Relaxed point defects in PbTiB2O6 (R-3)

Each is one defect in a periodic cell, named by the atoms that it adds and removes. Nearby atoms may have rearranged, and its site needn't be the most stable one. Unless it was free, the lattice is the bulk crystal's, which may come from another functional.

Pb in place of one O atom (B32O95Pb17Ti16, charge +4), loosely relaxed in r2SCAN:
160
Lattice="9.8723 -5.6998 -5.4068 0 11.3996 -5.4068 9.8723 5.6998 5.4068" pbc="T T T"
B 12.392 7.111 -9.307
B 9.891 2.82 -9.222
B 7.375 7.1 -9.182
Ti 12.334 4.237 -8.084
O 6.381 9.031 -7.142
O 11.418 0.381 -6.979
O 8.753 1.063 -6.954
O 7.029 2.7 -6.992
O 11.922 2.707 -6.984
O 11.161 5.375 -7.017
B 9.834 5.722 -7.009
O 14.41 6.981 -7.019
O 9.465 7.061 -7.004
O 11.345 8.936 -7.015
O 16.313 8.944 -6.982
O 13.655 9.549 -7.049
O 9.479 -1.581 -6.93
O 13.821 4.683 -6.909
O 8.861 4.755 -6.895
O 6.22 5.277 -6.912
O 4.491 6.888 -6.897
O 3.761 9.523 -6.929
Pb 8.011 9.817 -5.574
Pb 9.879 2.823 -5.441
Pb 7.287 6.701 -5.359
Pb 12.359 7.077 -5.398
Pb 17.257 7.112 -5.352
Pb 14.778 2.835 -5.348
Pb 2.408 7.147 -5.318
Pb 4.72 11.491 -5.286
O 11.045 -3.956 -4.037
O 6.03 9.523 -3.966
O 13.493 0.282 -3.896
O 8.491 0.421 -3.924
O 5.824 1.15 -3.917
O 7.824 3.016 -3.909
O 6.063 4.623 -3.916
O 3.394 5.265 -3.881
O 5.363 7.224 -3.871
O 15.181 7.214 -3.86
B 5.027 8.559 -3.856
O 13.444 8.849 -3.911
O 0.981 9.49 -3.876
O 10.766 9.537 -3.9
O 15.735 9.528 -3.854
O 12.704 11.519 -3.926
O 8.292 -3.27 -3.79
B 9.801 0.042 -3.769
B 14.84 -0.033 -3.841
B 4.928 0.151 -3.794
O 10.814 0.962 -3.844
O 12.71 2.945 -3.82
B 2.466 4.248 -3.837
B 7.388 4.306 -3.819
B 12.308 4.265 -3.8
B 17.261 4.258 -3.796
O 15.917 4.548 -3.842
O 10.97 4.554 -3.846
O 8.325 5.313 -3.831
O 13.251 5.259 -3.833
O 10.362 7.189 -3.796
B 14.781 8.531 -3.832
O 3.704 8.921 -3.821
O 18.428 8.853 -3.849
O 7.858 11.389 -3.836
O 2.847 11.492 -3.844
O 17.665 11.494 -3.822
B 7.44 12.716 -3.831
B 12.386 12.841 -3.816
O 15.893 13.076 -3.799
B 9.917 8.476 -3.706
O 10.082 -1.295 -3.627
O 8.557 8.7 -3.577
O 5.497 -1.133 -3.476
Ti 9.99 -3.018 -2.897
Ti 12.396 1.384 -2.767
Ti 7.409 1.563 -2.79
Ti 4.906 5.703 -2.708
Ti 9.897 5.673 -2.659
Ti 14.795 5.681 -2.7
Ti 12.274 9.924 -2.746
Ti 17.276 9.921 -2.736
Ti 4.973 14.201 -2.737
Ti 9.826 14.258 -2.666
Ti 14.662 13.992 -2.626
Ti 7.418 9.908 -2.457
B 6.312 -1.15 -2.337
B 12.333 -1.506 -1.654
O 6.843 -0.063 -1.75
O 12.028 -0.165 -1.584
O 2.134 -0.128 -1.552
O 16.83 -0.121 -1.552
O 4.039 1.806 -1.613
O 8.872 1.826 -1.572
O 13.881 1.822 -1.588
O 1.361 2.523 -1.599
O 16.147 2.547 -1.555
O 6.273 2.644 -1.633
B 9.863 2.79 -1.596
B 14.801 2.847 -1.582
B 4.919 2.863 -1.64
O 9.527 4.11 -1.57
O 4.434 4.153 -1.581
O 6.452 6.047 -1.565
O 16.348 6.083 -1.569
O 3.807 6.809 -1.583
O 13.67 6.828 -1.578
B 2.464 7.097 -1.613
B 12.333 7.121 -1.613
B 17.289 7.086 -1.605
O 11.888 8.42 -1.618
O 13.82 10.3 -1.65
O 11.211 11.096 -1.592
B 14.76 11.261 -1.596
B 4.896 11.367 -1.572
B 9.881 11.41 -1.562
O 8.692 15.364 -1.572
O 18.824 1.799 -1.534
O 11.171 2.368 -1.459
O 14.391 4.158 -1.51
O 11.41 6.099 -1.53
O 8.73 6.74 -1.508
B 7.394 7.04 -1.544
O 6.234 11.02 -1.5
O 9.462 12.712 -1.536
O 11.323 14.693 -1.509
O 6.981 8.366 -1.443
O 8.924 10.41 -1.443
Pb 17.372 4.251 -0.168
Pb 14.788 -0.069 -0.069
Pb 2.49 4.292 -0.09
Pb 14.792 8.546 -0.077
Pb 9.84 16.97 -0.086
Pb 10.361 0.365 -0.04
Pb 7.432 4.237 0.017
Pb 12.268 4.306 -0.045
Pb 9.88 8.486 0.08
O 3.472 2.373 1.421
O 6.103 1.633 1.531
O 8.374 2.321 1.545
O 13.328 2.437 1.489
O 5.368 4.354 1.526
O 13.468 5.954 1.474
O 12.742 8.633 1.521
O 11.064 1.81 1.596
O 10.231 4.359 1.564
B 9.855 5.675 1.605
O 8.526 6.011 1.572
O 5.887 6.685 1.553
O 10.815 6.66 1.559
O 7.814 8.651 1.587
O 10.992 10.247 1.556
O 8.314 10.974 1.585
O 10.26 12.896 1.558
Ti 7.398 7.113 2.701
Ti 12.34 7.115 2.68
Ti 9.868 11.364 2.695
B 12.324 4.234 3.832
B 7.35 4.269 3.798
B 9.887 8.499 3.814
